Relaxed crystal structures

As2O2Cl6 (P21/c), relaxed in r2SCAN+rVV10:
{"group": "P2_1/c", "cell": {"a": 8.041, "b": 6.065, "c": 10.181, "beta": 112.2}, "sites": [["As", "4e", 0.1602, 0.0597, 0.4884], ["O", "4e", 0.0211, 0.6926, 0.9938], ["Cl", "4e", 0.1552, 0.5407, 0.7866], ["Cl", "4e", 0.2963, 0.1242, 0.9901], ["Cl", "4e", 0.3819, 0.5724, 0.1625]]}

AsCl3 (P212121), relaxed in r2SCAN+rVV10:
{"group": "P2_12_12_1", "cell": {"a": 9.389, "b": 11.317, "c": 4.123}, "sites": [["As", "4a", 0.3027, 0.2875, 0.4981], ["Cl", "4a", 0.2972, 0.1206, 0.2285], ["Cl", "4a", 0.1342, 0.3827, 0.2341], ["Cl", "4a", 0.485, 0.3667, 0.246]]}

As4O4Cl4 (I-4), relaxed in r2SCAN+rVV10:
{"group": "I-4", "cell": {"a": 9.987, "c": 5.751}, "sites": [["As", "8g", 0.2051, 0.8932, -0.0188], ["O", "8g", 0.1624, 0.0447, 0.1191], ["Cl", "8g", 0.2587, 0.9702, 0.6308]]}

As2O3Te2Cl8 (P-43m), relaxed in r2SCAN+rVV10:
{"group": "P-43m", "cell": {"a": 9.552}, "sites": [["As", "4e", 0.6184, 0.6184, 0.6184], ["O", "6g", 0.7026, 0.5, 0.5], ["Te", "4e", 0.1613, 0.1613, 0.1613], ["Cl", "4e", 0.8534, 0.8534, 0.8534], ["Cl", "12i", 0.1513, 0.1513, 0.4054]]}

Zn3As2O3Cl6 (I-43m), relaxed in r2SCAN+rVV10:
{"group": "I-43m", "cell": {"a": 10.95}, "sites": [["As", "8c", 0.8967, 0.8967, 0.8967], ["O", "12e", 0.1762, 0, 0], ["Zn", "12d", 0.25, 0.5, 0], ["Cl", "24g", 0.1411, 0.1411, 0.3941]]}

As2O3Te2Cl8 (I-4), relaxed in r2SCAN+rVV10:
{"group": "I-4", "cell": {"a": 12.014, "c": 10.896}, "sites": [["As", "8g", 0.6321, -0.0208, 0.647], ["O", "8g", 0.5951, 0.8693, 0.7504], ["O", "4f", 0, 0.5, 0.425], ["Te", "8g", 0.175, 0.0548, 0.1362], ["Cl", "8g", 0.1545, 0.0445, 0.8705], ["Cl", "8g", 0.3359, 0.9454, 0.1421], ["Cl", "8g", 0.2726, 0.2204, 0.0986], ["Cl", "8g", 0.1627, 0.0727, 0.3513]]}

As2O3Te2Cl8 (I-4), relaxed in r2SCAN+D4:
{"group": "I-4", "cell": {"a": 12.172, "c": 10.965}, "sites": [["As", "8g", 0.6302, -0.0207, 0.6476], ["O", "8g", 0.5938, 0.871, 0.7506], ["O", "4f", 0, 0.5, 0.4243], ["Te", "8g", 0.1737, 0.0531, 0.1359], ["Cl", "8g", 0.1536, 0.0421, 0.8719], ["Cl", "8g", 0.333, 0.9458, 0.141], ["Cl", "8g", 0.2684, 0.2174, 0.0998], ["Cl", "8g", 0.1627, 0.0705, 0.3496]]}

As2O3Te2Cl8 (P-43m), relaxed in r2SCAN+D4:
{"group": "P-43m", "cell": {"a": 9.638}, "sites": [["As", "4e", 0.6174, 0.6174, 0.6174], ["O", "6g", 0.7008, 0.5, 0.5], ["Te", "4e", 0.1601, 0.1601, 0.1601], ["Cl", "4e", 0.8547, 0.8547, 0.8547], ["Cl", "12i", 0.1501, 0.1501, 0.4021]]}

B4As2Cl4 (Fdd2), relaxed in r2SCAN+rVV10:
{"group": "Fdd2", "cell": {"a": 7.571, "b": 10.831, "c": 22.062}, "sites": [["As", "16b", 0.1611, 0.005, 0.0431], ["B", "16b", 0.1112, 0.0042, 0.9489], ["B", "16b", 0.9918, 0.1177, 0.9867], ["Cl", "16b", 0.2613, 0.0139, 0.8886], ["Cl", "16b", 0.9865, 0.2786, 0.9785]]}

Sb2As2O3Cl6 (P-4), relaxed in r2SCAN+rVV10:
{"group": "P-4", "cell": {"a": 10.38, "c": 6.544}, "sites": [["As", "4h", 0.1555, -0.0058, 0.1745], ["O", "4h", 0.1377, 0.1296, 0.0037], ["O", "2e", 0, 0, 0.286], ["Sb", "4h", 0.3547, 0.2582, 0.8338], ["Cl", "4h", 0.3362, 0.0743, 0.6225], ["Cl", "4h", 0.5614, 0.3221, 0.7051], ["Cl", "4h", 0.4476, 0.1514, 0.1161]]}

As2O3Te2Cl8 (I41/amd), relaxed in r2SCAN+rVV10:
{"group": "I4_1/amd", "origin": 2, "cell": {"a": 12.004, "c": 21.849}, "sites": [["As", "16h", 0, 0.117, 0.4268], ["O", "8e", 0, 0.25, 0.2863], ["O", "16g", 0.3862, 0.6362, 0.875], ["Te", "16h", 0, 0.0733, 0.8043], ["Cl", "16h", 0, 0.0832, 0.936], ["Cl", "16h", 0, 0.092, 0.6974], ["Cl", "32i", 0.1442, 0.0587, 0.1912]]}

As2O3Te2Cl8 (P-3), relaxed in r2SCAN+rVV10:
{"group": "P-3", "cell": {"a": 10.484, "c": 17.374}, "sites": [["As", "2c", 0, 0, 0.7511], ["As", "6g", 0.2038, 0.0866, 0.9016], ["O", "6g", 0.1724, 0.072, 0.7999], ["O", "6g", 0.1005, 0.1746, 0.9277], ["Te", "2d", "1/3", "2/3", 0.8637], ["Te", "6g", 0.4165, 0.9357, 0.666], ["Cl", "2d", "1/3", "2/3", 0.5757], ["Cl", "6g", 0.2575, 0.4215, 0.7612], ["Cl", "6g", 0.4026, 0.8815, 0.9355], ["Cl", "6g", 0.4866, 0.1275, 0.7542], ["Cl", "6g", 0.2542, 0.9854, 0.5954], ["Cl", "6g", 0.6209, 0.0725, 0.5866]]}
